Relaxed structures from a DFT study of S on Co's site at the basal ⟨a⟩ edge dislocation in Co (P63/mmc)

They can include metastable forms and reference structures, such as a clean host or a free molecule. Learned potentials proposed many of the starting structures, and made any amorphous part.

The defect in the dipole's cell (Co743S, net moment 1232.5 μB), relaxed in RPBE with the first 506 atoms held:
744
Lattice="39.1538 0 0 0.0682 24.4975 2.1788 0 0 8.7151" pbc="T T T"
Co 9.427 5.296 0.511
Co 12.111 5.293 0.528
Co 4.012 5.225 0.642
Co 6.728 5.303 0.561
Co 14.832 5.261 0.603
Co 38.115 0.956 0.746
Co 1.569 1.085 0.725
Co 4.181 1.202 0.7
Co 14.694 1.227 0.691
Co 6.795 1.272 0.68
Co 9.428 1.291 0.673
Co 12.07 1.279 0.676
Co 27.77 4.785 0.712
Co 30.311 4.782 0.713
Co 32.853 4.818 0.712
Co 22.678 4.904 0.705
Co 35.397 4.888 0.71
Co 20.113 5.01 0.694
Co 37.952 4.985 0.704
Co 1.378 5.101 0.686
Co 17.511 5.135 0.667
Co 32.924 0.762 0.779
Co 35.516 0.841 0.763
Co 5.88 9.446 0.857
Co 10.704 9.447 0.927
Co 8.297 9.457 0.914
Co 13.114 9.45 0.887
Co 8.098 3.301 1.234
Co 10.758 3.294 1.22
Co 2.815 3.167 1.345
Co 16.056 3.208 1.316
Co 5.452 3.277 1.287
Co 13.414 3.287 1.257
Co 31.605 2.765 1.446
Co 34.178 2.823 1.438
Co 36.756 2.914 1.421
Co 0.197 3.033 1.391
Co 18.688 3.068 1.37
Co 26.546 6.84 1.409
Co 29.05 6.818 1.407
Co 31.555 6.834 1.409
Co 24.046 6.899 1.417
Co 34.058 6.886 1.416
Co 21.556 6.989 1.432
Co 36.555 6.968 1.428
Co 39.034 7.077 1.449
Co 31.516 10.929 1.363
Co 33.972 10.98 1.388
Co 36.426 11.074 1.426
Co 36.335 15.195 1.408
Co 19.091 7.109 1.463
Co 2.326 7.209 1.496
Co 16.668 7.256 1.538
Co 38.873 11.199 1.466
Co 2.159 11.333 1.507
Co 16.831 11.371 1.524
Co 38.774 15.333 1.453
Co 2.073 15.455 1.482
Co 4.541 15.55 1.504
Co 7.018 15.61 1.521
Co 9.498 15.634 1.53
Co 11.977 15.621 1.527
Co 14.454 15.571 1.511
Co 4.726 7.351 1.606
Co 4.603 11.448 1.552
Co 7.053 11.51 1.598
Co 9.497 11.519 1.625
Co 11.937 11.513 1.614
Co 14.385 11.471 1.573
Co 7.105 7.394 1.748
Co 14.284 7.38 1.679
Co 9.499 7.357 1.81
Co 11.901 7.366 1.789
Co 8.084 5.301 2.708
Co 10.768 5.293 2.689
Co 13.466 5.29 2.739
Co 2.685 5.163 2.847
Co 16.184 5.202 2.819
Co 5.364 5.279 2.782
Co 24.104 8.946 2.848
Co 26.58 8.887 2.831
Co 29.059 8.865 2.824
Co 31.539 8.88 2.83
Co 34.017 8.931 2.846
Co 33.962 13.03 2.791
Co 36.408 13.135 2.837
Co 36.248 17.255 2.838
Co 36.815 0.895 2.934
Co 0.264 1.021 2.915
Co 2.875 1.147 2.892
Co 5.487 1.244 2.867
Co 16.001 1.18 2.883
Co 8.109 1.286 2.854
Co 10.75 1.288 2.852
Co 13.384 1.26 2.861
Co 26.499 4.802 2.89
Co 29.041 4.779 2.891
Co 31.582 4.795 2.891
Co 34.124 4.849 2.89
Co 23.953 4.862 2.887
Co 36.673 4.933 2.886
Co 0.084 5.042 2.875
Co 21.398 4.954 2.88
Co 18.818 5.07 2.862
Co 21.639 9.041 2.872
Co 36.488 9.019 2.867
Co 38.945 9.135 2.894
Co 19.189 9.169 2.905
Co 2.234 9.27 2.934
Co 38.848 13.268 2.879
Co 2.138 13.397 2.919
Co 38.682 17.392 2.898
Co 2 17.507 2.923
Co 4.494 17.596 2.936
Co 14.507 17.618 2.94
Co 6.996 17.656 2.944
Co 9.501 17.681 2.947
Co 12.005 17.668 2.946
Co 1.774 21.559 2.94
Co 4.356 21.657 2.92
Co 6.929 21.723 2.91
Co 12.077 21.736 2.91
Co 14.652 21.68 2.919
Co 9.502 21.751 2.907
Co 34.22 0.796 2.95
Co 16.754 9.315 2.956
Co 4.665 9.403 2.997
Co 14.325 9.43 3.032
Co 4.591 13.5 2.958
Co 14.402 13.522 2.971
Co 7.047 13.562 2.987
Co 9.499 13.581 2.998
Co 11.949 13.57 2.994
Co 35.703 21.3 3.024
Co 38.328 21.434 2.974
Co 9.501 9.449 3.107
Co 7.091 9.462 3.068
Co 11.908 9.45 3.091
Co 6.774 3.299 3.437
Co 9.428 3.297 3.399
Co 12.088 3.293 3.412
Co 1.503 3.099 3.549
Co 17.375 3.14 3.523
Co 4.133 3.23 3.496
Co 14.736 3.26 3.465
Co 30.29 10.92 3.536
Co 32.892 2.789 3.622
Co 35.466 2.864 3.609
Co 38.051 2.971 3.586
Co 27.798 6.824 3.586
Co 30.302 6.821 3.586
Co 22.799 6.94 3.602
Co 25.295 6.865 3.591
Co 32.807 6.855 3.591
Co 35.308 6.923 3.6
Co 20.319 7.046 3.622
Co 37.798 7.02 3.615
Co 1.109 7.141 3.646
Co 32.744 10.949 3.552
Co 35.2 11.022 3.585
Co 37.65 11.134 3.625
Co 35.12 15.127 3.555
Co 37.553 15.265 3.612
Co 0.845 15.397 3.647
Co 3.142 19.59 3.646
Co 5.689 19.667 3.643
Co 8.231 19.712 3.642
Co 10.772 19.718 3.642
Co 13.314 19.685 3.644
Co 36.955 23.383 3.635
Co 0.411 23.512 3.613
Co 3.012 23.633 3.595
Co 5.606 23.722 3.579
Co 13.402 23.739 3.573
Co 8.2 23.768 3.565
Co 10.802 23.773 3.561
Co 17.873 7.18 3.671
Co 3.531 7.281 3.721
Co 0.939 11.266 3.665
Co 18.051 11.304 3.68
Co 3.38 11.396 3.708
Co 15.61 11.429 3.727
Co 3.305 15.506 3.672
Co 5.779 15.585 3.692
Co 8.258 15.627 3.706
Co 10.738 15.632 3.709
Co 13.216 15.601 3.699
Co 37.147 19.369 3.677
Co 0.583 19.487 3.654
Co 34.343 23.275 3.661
Co 15.473 7.331 3.782
Co 5.828 11.487 3.755
Co 8.277 11.519 3.794
Co 10.717 11.517 3.803
Co 13.16 11.499 3.775
Co 5.916 7.396 3.861
Co 13.095 7.382 3.925
Co 8.299 7.373 3.97
Co 10.701 7.354 3.988
Co 6.728 5.302 4.919
Co 9.427 5.296 4.868
Co 12.111 5.294 4.886
Co 32.736 12.999 4.946
Co 14.694 1.227 5.049
Co 6.795 1.272 5.037
Co 9.428 1.291 5.031
Co 12.07 1.279 5.034
Co 1.378 5.101 5.043
Co 17.511 5.135 5.024
Co 4.011 5.226 4.999
Co 14.831 5.261 4.96
Co 25.342 8.911 5.017
Co 27.82 8.871 5.004
Co 30.299 8.868 5.004
Co 32.779 8.901 5.016
Co 22.87 8.989 5.038
Co 35.254 8.971 5.035
Co 35.186 13.076 4.993
Co 37.628 13.2 5.037
Co 35.048 17.182 4.961
Co 32.924 0.762 5.137
Co 35.516 0.841 5.121
Co 38.115 0.956 5.104
Co 1.569 1.085 5.083
Co 4.181 1.202 5.058
Co 27.77 4.785 5.07
Co 30.311 4.782 5.07
Co 32.853 4.818 5.07
Co 22.678 4.904 5.063
Co 35.397 4.888 5.068
Co 20.113 5.01 5.052
Co 37.952 4.985 5.061
Co 20.412 9.102 5.065
Co 37.719 9.074 5.058
Co 1.014 9.201 5.09
Co 17.97 9.241 5.106
Co 3.45 9.34 5.14
Co 0.915 13.334 5.078
Co 3.363 13.453 5.117
Co 15.628 13.481 5.131
Co 37.459 17.326 5.054
Co 0.76 17.452 5.092
Co 3.245 17.555 5.109
Co 5.744 17.63 5.119
Co 13.257 17.647 5.123
Co 8.248 17.673 5.125
Co 10.753 17.679 5.126
Co 0.477 21.499 5.134
Co 3.067 21.612 5.108
Co 5.642 21.695 5.093
Co 8.215 21.742 5.087
Co 10.789 21.749 5.087
Co 13.364 21.713 5.092
Co 5.88 9.446 5.214
Co 15.539 9.382 5.171
Co 13.114 9.45 5.245
Co 5.819 13.536 5.153
Co 8.274 13.576 5.174
Co 10.724 13.579 5.176
Co 13.175 13.552 5.164
Co 34.384 21.243 5.232
Co 37.018 21.367 5.176
Co 10.704 9.447 5.285
Co 8.297 9.457 5.272
Co 5.452 3.278 5.645
Co 8.099 3.301 5.591
Co 10.759 3.294 5.577
Co 13.414 3.287 5.615
Co 0.197 3.033 5.748
Co 18.688 3.068 5.727
Co 2.815 3.167 5.703
Co 16.056 3.208 5.674
Co 31.516 10.929 5.72
Co 33.972 10.98 5.746
Co 33.904 15.072 5.696
Co 6.902 23.75 5.75
Co 9.5 23.775 5.739
Co 12.103 23.761 5.744
Co 31.605 2.765 5.803
Co 34.178 2.823 5.795
Co 36.756 2.914 5.778
Co 26.546 6.84 5.767
Co 29.05 6.818 5.765
Co 31.555 6.834 5.767
Co 24.046 6.899 5.774
Co 34.058 6.886 5.774
Co 21.556 6.989 5.789
Co 36.555 6.968 5.786
Co 19.091 7.109 5.82
Co 39.034 7.077 5.806
Co 36.426 11.074 5.784
Co 38.873 11.199 5.823
Co 36.335 15.195 5.766
Co 38.774 15.333 5.81
Co 2.073 15.455 5.839
Co 38.447 19.429 5.842
Co 1.865 19.542 5.828
Co 4.416 19.633 5.823
Co 6.96 19.694 5.821
Co 9.501 19.72 5.82
Co 12.043 19.706 5.822
Co 35.649 23.324 5.827
Co 38.261 23.447 5.803
Co 1.712 23.575 5.783
Co 4.309 23.683 5.766
Co 14.7 23.706 5.76
Co 2.326 7.209 5.854
Co 16.668 7.256 5.895
Co 2.159 11.333 5.865
Co 4.603 11.448 5.91
Co 16.831 11.371 5.882
Co 14.385 11.471 5.93
Co 4.541 15.55 5.861
Co 7.018 15.61 5.879
Co 9.498 15.634 5.888
Co 11.977 15.621 5.884
Co 14.454 15.571 5.869
Co 35.831 19.305 5.878
Co 4.726 7.352 5.964
Co 14.284 7.38 6.036
Co 7.053 11.51 5.956
Co 9.497 11.519 5.982
Co 11.937 11.513 5.972
Co 7.105 7.393 6.106
Co 11.901 7.366 6.147
Co 9.498 7.357 6.167
Co 10.768 5.293 7.047
Co 5.364 5.28 7.14
Co 8.084 5.301 7.065
Co 13.467 5.29 7.097
Co 33.962 13.03 7.148
Co 2.875 1.147 7.249
Co 5.487 1.244 7.225
Co 16.001 1.18 7.24
Co 8.109 1.286 7.211
Co 10.75 1.288 7.21
Co 13.385 1.26 7.218
Co 26.499 4.802 7.247
Co 29.041 4.779 7.249
Co 31.582 4.795 7.249
Co 34.124 4.849 7.248
Co 23.953 4.862 7.244
Co 36.673 4.933 7.244
Co 0.084 5.042 7.233
Co 21.398 4.954 7.237
Co 18.818 5.07 7.22
Co 2.685 5.163 7.205
Co 16.184 5.202 7.176
Co 24.104 8.946 7.205
Co 26.58 8.887 7.188
Co 29.059 8.865 7.181
Co 31.539 8.88 7.188
Co 34.017 8.931 7.204
Co 21.639 9.041 7.229
Co 36.488 9.019 7.225
Co 36.408 13.135 7.194
Co 38.848 13.268 7.237
Co 36.248 17.255 7.195
Co 34.22 0.796 7.308
Co 36.815 0.895 7.292
Co 0.264 1.021 7.273
Co 38.945 9.135 7.252
Co 19.189 9.169 7.262
Co 2.234 9.27 7.291
Co 16.754 9.314 7.314
Co 2.138 13.397 7.276
Co 4.591 13.5 7.315
Co 14.402 13.522 7.328
Co 7.047 13.562 7.345
Co 38.682 17.392 7.256
Co 2 17.507 7.28
Co 4.494 17.596 7.293
Co 14.507 17.618 7.297
Co 6.996 17.656 7.302
Co 9.501 17.681 7.305
Co 12.005 17.668 7.304
Co 38.328 21.434 7.332
Co 1.774 21.558 7.298
Co 4.356 21.658 7.278
Co 6.929 21.723 7.268
Co 12.077 21.736 7.267
Co 14.652 21.68 7.276
Co 9.502 21.751 7.265
Co 4.665 9.403 7.354
Co 14.325 9.43 7.389
Co 7.091 9.461 7.426
Co 11.908 9.45 7.449
Co 9.499 13.581 7.356
Co 11.949 13.57 7.351
Co 35.703 21.3 7.382
Co 9.501 9.449 7.464
Co 6.773 3.299 7.794
Co 9.428 3.296 7.756
Co 12.088 3.293 7.769
Co 14.736 3.26 7.823
Co 38.051 2.971 7.944
Co 1.503 3.099 7.906
Co 17.375 3.14 7.881
Co 4.133 3.23 7.853
Co 27.798 6.824 7.944
Co 30.302 6.821 7.944
Co 25.295 6.865 7.948
Co 32.807 6.855 7.948
Co 30.29 10.92 7.894
Co 32.744 10.949 7.909
Co 35.2 11.022 7.943
Co 35.12 15.127 7.912
Co 5.605 23.722 7.937
Co 13.402 23.739 7.93
Co 8.2 23.768 7.922
Co 10.802 23.773 7.919
Co 32.892 2.789 7.979
Co 35.466 2.864 7.967
Co 22.799 6.94 7.959
Co 35.308 6.923 7.958
Co 20.319 7.046 7.98
Co 37.798 7.02 7.973
Co 1.109 7.141 8.003
Co 17.873 7.18 8.028
Co 37.65 11.134 7.982
Co 0.939 11.266 8.022
Co 18.051 11.304 8.037
Co 37.553 15.265 7.969
Co 0.845 15.397 8.005
Co 3.305 15.506 8.03
Co 5.779 15.585 8.049
Co 37.147 19.368 8.035
Co 0.583 19.487 8.012
Co 3.142 19.59 8.003
Co 5.689 19.667 8
Co 8.231 19.712 7.999
Co 10.772 19.718 8
Co 13.314 19.685 8.001
Co 34.343 23.275 8.018
Co 36.955 23.383 7.993
Co 0.411 23.512 7.971
Co 3.012 23.633 7.953
Co 3.531 7.281 8.078
Co 15.473 7.33 8.139
Co 3.38 11.396 8.066
Co 15.61 11.429 8.085
Co 5.828 11.487 8.112
Co 13.16 11.5 8.132
Co 8.258 15.627 8.063
Co 10.738 15.632 8.067
Co 13.216 15.601 8.056
Co 5.916 7.397 8.218
Co 8.276 11.519 8.152
Co 10.717 11.517 8.16
Co 8.298 7.372 8.327
Co 10.701 7.354 8.346
Co 13.095 7.382 8.282
Co 32.736 12.999 9.303
Co 35.186 13.076 9.35
Co 35.048 17.182 9.318
Co 25.342 8.911 9.374
Co 27.82 8.871 9.362
Co 30.299 8.868 9.361
Co 32.779 8.901 9.373
Co 22.87 8.989 9.395
Co 35.254 8.971 9.392
Co 20.412 9.102 9.423
Co 37.719 9.074 9.416
Co 1.014 9.201 9.448
Co 37.628 13.2 9.395
Co 0.915 13.334 9.435
Co 37.459 17.326 9.411
Co 0.76 17.452 9.449
Co 5.642 21.695 9.45
Co 8.215 21.742 9.444
Co 10.789 21.749 9.444
Co 13.364 21.713 9.449
Co 17.97 9.241 9.464
Co 3.45 9.34 9.498
Co 15.539 9.382 9.529
Co 3.363 13.453 9.475
Co 5.819 13.536 9.511
Co 15.628 13.481 9.489
Co 8.274 13.576 9.531
Co 10.724 13.579 9.534
Co 13.175 13.551 9.521
Co 3.245 17.555 9.466
Co 5.744 17.63 9.477
Co 13.257 17.647 9.48
Co 8.248 17.673 9.482
Co 10.753 17.679 9.484
Co 37.018 21.367 9.533
Co 0.477 21.499 9.492
Co 3.066 21.612 9.465
Co 34.384 21.243 9.589
Co 33.904 15.072 10.053
Co 1.712 23.575 10.14
Co 4.309 23.683 10.124
Co 6.902 23.75 10.108
Co 14.7 23.706 10.117
Co 9.5 23.776 10.097
Co 12.103 23.761 10.102
Co 35.831 19.305 10.236
Co 38.447 19.429 10.2
Co 1.865 19.542 10.185
Co 4.416 19.632 10.18
Co 6.96 19.694 10.178
Co 9.501 19.72 10.178
Co 12.043 19.706 10.179
Co 35.649 23.324 10.184
Co 38.261 23.447 10.16
Co 19.923 0.989 0.737
Co 17.308 1.122 0.716
Co 25.227 4.827 0.709
Co 27.721 0.725 0.789
Co 30.328 0.727 0.79
Co 25.129 0.766 0.769
Co 22.535 0.856 0.757
Co 24.257 15.109 1.347
Co 29.03 2.746 1.444
Co 23.883 2.834 1.428
Co 26.455 2.77 1.44
Co 21.297 2.936 1.405
Co 26.615 10.936 1.37
Co 29.063 10.919 1.357
Co 24.162 10.997 1.397
Co 21.712 11.101 1.435
Co 21.805 15.202 1.426
Co 19.269 11.232 1.48
Co 19.372 15.361 1.461
Co 16.92 15.483 1.49
Co 26.726 17.056 2.637
Co 29.097 17.129 2.557
Co 31.485 17.11 2.59
Co 29.072 12.971 2.736
Co 31.513 12.98 2.749
Co 24.317 17.101 2.747
Co 33.859 17.119 2.714
Co 26.628 12.997 2.753
Co 24.178 13.053 2.799
Co 23.829 0.808 2.937
Co 21.228 0.922 2.925
Co 18.616 1.056 2.906
Co 21.736 13.154 2.851
Co 19.298 13.3 2.888
Co 16.854 13.428 2.932
Co 21.905 17.273 2.851
Co 19.468 17.422 2.902
Co 16.996 17.534 2.925
Co 17.226 21.59 2.931
Co 26.424 0.74 2.953
Co 29.029 0.725 2.968
Co 31.629 0.74 2.963
Co 25.129 21.167 3.026
Co 22.43 21.34 3.005
Co 19.819 21.468 2.956
Co 27.774 21.189 3.105
Co 30.428 21.2 3.113
Co 33.071 21.209 3.076
Co 30.283 15.039 3.442
Co 27.839 10.925 3.542
Co 25.458 15.046 3.506
Co 27.878 15.028 3.452
Co 32.694 15.041 3.484
Co 25.17 2.797 3.614
Co 27.742 2.753 3.622
Co 30.318 2.753 3.624
Co 22.592 2.883 3.596
Co 19.996 3.001 3.568
Co 22.937 11.045 3.595
Co 25.388 10.962 3.561
Co 20.489 11.162 3.636
Co 23.032 15.155 3.571
Co 20.595 15.293 3.622
Co 15.856 19.616 3.646
Co 23.845 23.267 3.643
Co 21.212 23.41 3.619
Co 18.598 23.547 3.602
Co 15.997 23.664 3.588
Co 18.151 15.428 3.655
Co 15.689 15.531 3.68
Co 23.597 19.237 3.731
Co 34.497 19.245 3.731
Co 20.984 19.394 3.673
Co 18.406 19.518 3.651
Co 26.44 23.193 3.661
Co 29.091 23.21 3.671
Co 31.729 23.219 3.675
Co 29.122 19.191 3.848
Co 31.789 19.194 3.809
Co 26.53 19.166 3.879
Co 30.292 17.128 4.743
Co 25.502 17.109 4.841
Co 27.9 17.112 4.765
Co 32.672 17.097 4.823
Co 27.847 12.98 4.926
Co 30.289 12.975 4.917
Co 25.407 13.005 4.957
Co 22.96 13.099 5.006
Co 20.517 13.227 5.047
Co 23.118 17.193 4.994
Co 27.727 0.73 5.142
Co 30.331 0.731 5.145
Co 25.128 0.772 5.126
Co 22.529 0.863 5.109
Co 19.922 0.988 5.093
Co 17.308 1.122 5.073
Co 25.227 4.826 5.066
Co 18.077 13.368 5.089
Co 20.697 17.355 5.059
Co 18.238 17.482 5.093
Co 15.753 17.579 5.112
Co 18.522 21.532 5.121
Co 15.937 21.639 5.102
Co 23.783 21.255 5.199
Co 21.132 21.394 5.156
Co 26.426 21.201 5.27
Co 29.099 21.206 5.287
Co 31.749 21.198 5.277
Co 29.081 15.043 5.619
Co 31.486 15.034 5.637
Co 26.615 10.941 5.732
Co 29.066 10.915 5.716
Co 26.668 15.049 5.659
Co 24.251 15.085 5.719
Co 29.031 2.748 5.803
Co 23.881 2.836 5.786
Co 26.457 2.771 5.799
Co 21.296 2.939 5.763
Co 24.161 11.001 5.758
Co 21.711 11.097 5.792
Co 19.269 11.233 5.836
Co 21.815 15.218 5.774
Co 19.377 15.363 5.818
Co 16.923 15.483 5.847
Co 19.694 19.459 5.833
Co 17.13 19.57 5.826
Co 14.584 19.654 5.823
Co 25.14 23.248 5.838
Co 27.771 23.217 5.841
Co 33.038 23.242 5.848
Co 22.525 23.345 5.804
Co 19.904 23.479 5.786
Co 17.296 23.609 5.773
Co 25.011 19.206 5.942
Co 22.319 19.329 5.868
Co 30.414 23.21 5.854
Co 27.772 19.203 6.011
Co 30.441 19.199 6.016
Co 33.139 19.203 5.952
Co 29.082 17.14 6.917
Co 31.478 17.109 6.95
Co 26.672 17.144 6.971
Co 26.619 13.012 7.123
Co 29.067 12.974 7.096
Co 31.511 12.98 7.107
Co 24.308 17.113 7.108
Co 33.857 17.12 7.072
Co 24.191 13.063 7.166
Co 21.736 13.15 7.203
Co 19.298 13.3 7.246
Co 21.903 17.284 7.199
Co 26.425 0.742 7.315
Co 29.027 0.727 7.329
Co 31.627 0.741 7.322
Co 23.83 0.811 7.298
Co 21.226 0.926 7.281
Co 18.615 1.057 7.263
Co 16.854 13.429 7.289
Co 19.468 17.42 7.257
Co 16.997 17.533 7.282
Co 22.444 21.329 7.345
Co 19.819 21.469 7.312
Co 17.227 21.59 7.288
Co 25.106 21.225 7.412
Co 27.81 21.239 7.448
Co 33.07 21.208 7.434
Co 30.434 21.204 7.469
Co 27.881 15.047 7.8
Co 30.283 15.041 7.801
Co 32.694 15.04 7.842
Co 19.995 3.002 7.926
Co 27.839 10.927 7.898
Co 25.388 10.961 7.918
Co 23.024 15.131 7.915
Co 25.466 15.131 7.897
Co 15.997 23.664 7.945
Co 25.169 2.798 7.972
Co 27.743 2.753 7.98
Co 30.319 2.753 7.982
Co 22.59 2.881 7.955
Co 22.937 11.046 7.951
Co 20.489 11.161 7.993
Co 20.596 15.294 7.979
Co 18.151 15.426 8.012
Co 15.689 15.531 8.037
Co 23.603 19.236 8.04
Co 20.981 19.396 8.014
Co 18.407 19.517 8.007
Co 15.856 19.616 8.003
Co 26.458 23.222 8.019
Co 29.105 23.222 8.034
Co 31.731 23.223 8.033
Co 23.824 23.293 7.999
Co 21.209 23.413 7.971
Co 18.597 23.548 7.959
Co 34.497 19.245 8.088
Co 26.498 19.286 8.089
Co 29.12 19.206 8.201
Co 31.783 19.194 8.168
Co 27.855 17.117 9.098
Co 30.27 17.128 9.099
Co 32.665 17.098 9.18
Co 25.403 13.001 9.316
Co 27.846 12.993 9.282
Co 30.288 12.976 9.275
Co 23.071 17.117 9.318
Co 25.461 17.461 9.289
Co 22.959 13.102 9.365
Co 20.515 13.224 9.401
Co 18.076 13.366 9.446
Co 20.677 17.353 9.415
Co 18.231 17.481 9.452
Co 15.751 17.579 9.469
Co 23.736 21.312 9.528
Co 21.117 21.41 9.503
Co 18.517 21.533 9.477
Co 15.936 21.64 9.459
Co 26.486 21.228 9.611
Co 31.749 21.197 9.636
Co 29.105 21.203 9.652
Co 29.072 15.044 9.975
Co 31.481 15.035 9.994
Co 26.651 15.066 9.995
Co 19.901 23.483 10.147
Co 17.295 23.61 10.131
Co 22.2 19.316 10.213
Co 19.684 19.461 10.192
Co 17.125 19.571 10.184
Co 14.583 19.655 10.181
Co 25.137 23.238 10.188
Co 27.776 23.209 10.206
Co 30.417 23.213 10.213
Co 33.039 23.241 10.206
Co 22.51 23.351 10.165
Co 33.142 19.203 10.308
S 24.499 19.31 10.33
Co 27.823 19.172 10.379
Co 30.436 19.195 10.374
